Relaxed point defects in Ru4Al2Si (Pnma)

Each is one defect in a periodic cell, named by the atoms that it adds and removes. Nearby atoms may have rearranged, and its site needn't be the most stable one. Unless it was free, the lattice is the bulk crystal's, which may come from another functional.

One Ru vacancy (Al32Ru63Si16, net moment 4.1 μB), relaxed in r2SCAN:
111
Lattice="5.1291 -8.3593 0 10.2581 0 0 20.5163 0 17.1356" pbc="T T T"
Al 4.254 -5.224 0.604
Al 9.39 -5.234 0.601
Al 4.261 -1.036 0.601
Al 9.384 -1.045 0.604
Ru 6.81 -5.237 0.668
Ru 11.954 -5.209 0.676
Ru 6.825 -1.06 0.676
Ru 1.681 -1.032 0.668
Al 7.763 -7.314 1.72
Al 12.867 -7.314 1.772
Al 7.751 -3.193 1.78
Al 12.88 -3.077 1.78
Ru 10.277 -7.314 1.884
Ru 15.396 -7.314 1.933
Ru 5.122 -3.136 1.89
Ru 10.251 -3.133 1.89
Si 11.022 -5.21 2.926
Si 16.164 -5.191 2.949
Si 5.893 -1.06 2.926
Si 11.035 -1.078 2.949
Ru 13.655 -5.213 3.124
Ru 8.526 -1.056 3.124
Ru 8.54 -5.308 3.214
Ru 13.669 -0.962 3.214
Ru 11.867 -7.314 4.142
Ru 17.153 -7.314 4.119
Ru 6.833 -3.137 4.089
Ru 11.962 -3.132 4.089
Ru 14.501 -7.314 4.476
Ru 9.385 -3.136 4.472
Ru 14.514 -3.134 4.472
Ru 11.062 -5.231 5.401
Ru 16.219 -5.223 5.437
Ru 11.09 -1.046 5.437
Ru 16.191 -1.038 5.401
Si 13.606 -5.239 5.62
Si 18.705 -5.172 5.64
Si 13.576 -1.098 5.64
Si 8.477 -1.031 5.62
Ru 17.941 -7.314 6.646
Ru 12.776 -7.314 6.684
Al 20.511 -7.314 6.738
Ru 12.785 -3.164 6.677
Ru 17.914 -3.106 6.677
Al 15.411 -7.314 6.805
Al 10.269 -3.125 6.818
Al 15.398 -3.144 6.818
Ru 14.488 -5.236 7.906
Ru 19.618 -5.234 7.882
Ru 14.489 -1.036 7.882
Ru 19.618 -1.033 7.906
Al 17.063 -5.213 7.968
Al 22.184 -5.233 7.974
Al 11.934 -1.056 7.968
Al 17.055 -1.036 7.974
Ru 16.276 -7.314 9.223
Al 18.833 -7.314 9.154
Ru 21.393 -7.314 9.219
Al 23.952 -7.314 9.165
Al 13.697 -3.135 9.158
Ru 16.267 -3.13 9.23
Al 18.827 -3.134 9.158
Ru 21.396 -3.139 9.23
Al 20.478 -5.227 10.307
Al 25.611 -5.222 10.314
Al 15.349 -1.042 10.307
Al 20.482 -1.048 10.314
Ru 17.963 -5.222 10.465
Ru 23.094 -5.225 10.473
Ru 17.965 -1.044 10.473
Ru 23.092 -1.047 10.465
Si 22.285 -7.314 11.502
Si 27.42 -7.314 11.499
Si 17.153 -3.134 11.506
Si 22.282 -3.136 11.506
Ru 19.662 -7.314 11.697
Ru 24.803 -7.314 11.696
Ru 19.667 -3.137 11.705
Ru 24.796 -3.133 11.705
Ru 21.382 -5.235 12.653
Ru 26.513 -5.23 12.655
Ru 16.253 -1.034 12.653
Ru 21.384 -1.04 12.655
Ru 23.953 -5.223 13.053
Ru 29.081 -5.225 13.05
Ru 18.824 -1.047 13.053
Ru 23.952 -1.044 13.05
Ru 22.259 -7.314 14.009
Ru 27.375 -7.314 13.997
Ru 22.244 -3.137 13.996
Ru 27.373 -3.132 13.996
Si 24.867 -7.314 14.197
Si 30.008 -7.314 14.186
Si 19.734 -3.135 14.203
Si 24.863 -3.134 14.203
Ru 25.67 -5.225 15.24
Ru 30.802 -5.228 15.235
Ru 20.541 -1.045 15.24
Ru 25.673 -1.042 15.235
Al 23.06 -5.222 15.4
Al 28.187 -5.22 15.39
Al 23.058 -1.049 15.39
Al 28.189 -1.048 15.4
Al 26.536 -7.314 16.546
Ru 29.106 -7.314 16.455
Ru 34.245 -7.314 16.484
Ru 23.98 -3.127 16.482
Al 26.539 -3.135 16.543
Ru 29.109 -3.143 16.482
Al 31.668 -3.135 16.543
Al 31.667 -7.314 16.573

One Al vacancy (Al31Ru64Si16, net moment 1.2 μB), relaxed in r2SCAN:
111
Lattice="5.1291 -8.3593 0 10.2581 0 0 20.5163 0 17.1356" pbc="T T T"
Al 4.26 -5.21 0.606
Al 9.388 -5.23 0.593
Al 4.274 -1.041 0.582
Ru 6.821 -1.038 0.645
Al 9.393 -1.036 0.596
Ru 6.825 -5.237 0.687
Ru 11.952 -5.205 0.672
Ru 1.694 -1.03 0.684
Al 7.731 -3.139 1.745
Al 7.714 -7.325 1.842
Al 12.86 -7.297 1.754
Al 12.839 -3.107 1.802
Ru 10.246 -7.288 1.877
Ru 15.397 -7.275 1.932
Ru 10.253 -3.16 1.894
Ru 5.124 -3.145 1.897
Si 11.044 -5.224 2.95
Si 10.942 -1.067 2.915
Si 5.963 -1.037 2.92
Si 16.171 -5.182 2.964
Ru 8.506 -1.031 3.1
Ru 13.798 -1.043 3.082
Ru 8.499 -5.237 3.192
Ru 13.568 -5.174 3.184
Ru 11.953 -7.325 4.097
Ru 6.89 -3.1 4.103
Ru 11.98 -2.728 4.289
Ru 17.038 -7.833 4.399
Ru 14.542 -7.305 4.417
Ru 9.491 -3.115 4.435
Ru 19.679 -7.302 4.474
Ru 14.626 -3.147 4.495
Ru 16.427 -5.332 5.368
Ru 11.261 -5.153 5.388
Ru 16.285 -1.04 5.442
Si 13.752 -5.236 5.633
Si 18.902 -5.177 5.646
Si 13.618 -1.074 5.566
Si 8.524 -1.046 5.577
Ru 15.611 -7.576 6.576
Ru 12.91 -7.321 6.666
Ru 18.091 -7.292 6.744
Ru 12.949 -3.182 6.711
Ru 18.055 -3.121 6.674
Al 20.689 -7.27 6.784
Al 15.555 -3.19 6.803
Al 10.428 -3.081 6.759
Ru 14.677 -5.333 7.842
Ru 19.765 -5.203 7.905
Ru 14.589 -1.045 7.86
Ru 19.714 -1.04 7.907
Al 17.204 -5.23 7.972
Al 22.329 -5.235 7.973
Al 12.049 -1.057 7.975
Al 17.143 -1.048 7.965
Ru 16.383 -7.33 9.218
Al 18.956 -7.321 9.189
Ru 21.508 -7.317 9.228
Al 24.06 -7.317 9.164
Al 13.821 -3.154 9.157
Ru 16.375 -3.153 9.22
Al 18.929 -3.158 9.18
Ru 21.503 -3.131 9.214
Al 20.586 -5.222 10.316
Al 25.713 -5.239 10.299
Al 15.44 -1.056 10.287
Al 20.578 -1.056 10.319
Ru 18.062 -5.242 10.467
Ru 23.196 -5.226 10.455
Ru 18.051 -1.06 10.461
Ru 23.187 -1.051 10.467
Si 22.385 -7.321 11.51
Si 27.516 -7.328 11.513
Si 17.254 -3.152 11.508
Si 22.381 -3.137 11.501
Ru 19.775 -7.321 11.713
Ru 24.895 -7.32 11.7
Ru 19.758 -3.139 11.715
Ru 24.896 -3.141 11.701
Ru 21.462 -5.222 12.645
Ru 26.582 -5.238 12.649
Ru 16.323 -1.053 12.638
Ru 21.452 -1.047 12.653
Ru 24.005 -5.229 13.047
Ru 18.873 -1.037 13.046
Ru 18.876 -5.235 13.053
Ru 24.003 -1.05 13.052
Ru 22.269 -7.315 14.004
Ru 27.404 -7.317 14.008
Ru 22.271 -3.133 14.002
Ru 27.404 -3.141 13.999
Si 24.89 -7.311 14.203
Si 30.013 -7.315 14.214
Si 19.758 -3.132 14.204
Si 24.888 -3.138 14.203
Ru 25.701 -5.223 15.235
Ru 30.83 -5.222 15.232
Ru 20.567 -1.041 15.238
Ru 25.702 -1.047 15.224
Al 23.085 -5.218 15.392
Al 28.214 -5.227 15.398
Al 23.081 -1.043 15.397
Al 28.217 -1.043 15.382
Al 26.556 -7.309 16.548
Ru 29.12 -7.316 16.488
Al 31.681 -7.303 16.539
Ru 34.259 -7.304 16.484
Ru 23.995 -3.128 16.482
Al 26.554 -3.142 16.545
Ru 29.127 -3.136 16.478
Al 31.686 -3.126 16.543

One Si vacancy (Al32Ru64Si15), relaxed in r2SCAN:
111
Lattice="5.1291 -8.3593 0 10.2581 0 0 20.5163 0 17.1356" pbc="T T T"
Al 4.252 -5.223 0.595
Al 9.38 -5.23 0.596
Al 4.251 -1.039 0.596
Al 9.381 -1.046 0.595
Ru 6.812 -5.221 0.664
Ru 11.936 -5.22 0.656
Ru 1.683 -1.048 0.664
Ru 6.807 -1.049 0.656
Al 7.734 -7.314 1.741
Al 12.853 -7.314 1.742
Al 7.727 -3.133 1.746
Al 12.856 -3.137 1.746
Ru 10.247 -7.314 1.907
Ru 15.37 -7.314 1.918
Ru 5.11 -3.133 1.899
Ru 10.239 -3.137 1.899
Si 11.05 -5.223 2.938
Si 16.182 -5.217 2.937
Si 11.053 -1.052 2.937
Si 5.921 -1.046 2.938
Ru 8.537 -5.226 3.141
Ru 13.67 -5.228 3.131
Ru 8.541 -1.042 3.131
Ru 13.666 -1.044 3.141
Ru 11.949 -7.314 4.085
Ru 17.078 -7.314 4.089
Ru 6.819 -3.127 4.086
Ru 11.948 -3.143 4.086
Ru 14.506 -7.314 4.497
Ru 19.635 -7.314 4.493
Ru 9.376 -3.137 4.48
Ru 14.505 -3.132 4.48
Ru 11.075 -5.232 5.439
Ru 16.21 -5.222 5.429
Ru 11.081 -1.047 5.429
Ru 16.204 -1.038 5.439
Si 13.584 -5.218 5.62
Si 18.723 -5.225 5.64
Si 8.455 -1.051 5.62
Si 13.594 -1.044 5.64
Ru 12.789 -7.314 6.663
Ru 17.915 -7.314 6.677
Ru 12.778 -3.138 6.67
Ru 17.907 -3.132 6.67
Al 15.411 -7.314 6.829
Al 20.519 -7.314 6.839
Al 10.256 -3.143 6.82
Al 15.386 -3.127 6.82
Ru 14.473 -5.235 7.896
Ru 19.594 -5.228 7.931
Ru 14.465 -1.042 7.931
Ru 19.602 -1.035 7.896
Al 17.033 -5.216 7.959
Al 22.168 -5.223 7.976
Al 11.904 -1.053 7.959
Al 17.039 -1.047 7.976
Al 13.667 -3.169 9.145
Al 18.796 -3.1 9.145
Ru 16.274 -7.314 9.247
Al 18.809 -7.314 9.193
Ru 21.401 -7.314 9.244
Al 23.963 -7.314 9.175
Ru 21.354 -3.155 9.229
Ru 16.225 -3.114 9.229
Al 25.578 -5.215 10.324
Al 20.448 -1.055 10.324
Al 20.437 -5.267 10.371
Ru 17.926 -5.155 10.445
Ru 23.056 -1.115 10.445
Al 15.308 -1.003 10.371
Ru 23.059 -5.23 10.468
Ru 17.93 -1.04 10.468
Si 22.2 -3.181 11.502
Si 17.07 -3.088 11.502
Si 22.339 -7.314 11.552
Ru 24.82 -7.314 11.673
Ru 27.708 -7.314 11.677
Ru 19.598 -3.154 11.724
Ru 24.728 -3.115 11.724
Ru 21.34 -5.254 12.69
Ru 26.485 -5.264 12.665
Ru 16.211 -1.015 12.69
Ru 21.356 -1.006 12.665
Ru 18.802 -5.444 12.901
Ru 23.931 -0.825 12.901
Ru 23.944 -5.246 13.048
Ru 18.815 -1.024 13.048
Ru 27.44 -3.171 13.949
Ru 22.311 -3.099 13.949
Ru 22.281 -7.314 14.027
Ru 27.35 -7.314 14.126
Si 30.066 -7.314 14.106
Si 24.884 -7.314 14.188
Si 24.898 -3.152 14.184
Si 19.769 -3.118 14.184
Ru 25.685 -5.218 15.245
Ru 30.795 -5.208 15.226
Ru 20.556 -1.052 15.245
Ru 25.666 -1.061 15.226
Al 23.06 -5.214 15.385
Al 28.214 -5.224 15.361
Al 28.189 -1.056 15.385
Al 23.085 -1.046 15.361
Ru 29.123 -7.314 16.458
Al 31.667 -7.314 16.533
Ru 34.242 -7.314 16.474
Ru 23.985 -3.128 16.464
Al 26.544 -3.138 16.532
Ru 29.114 -3.141 16.464
Al 31.673 -3.132 16.532
Al 26.524 -7.314 16.603
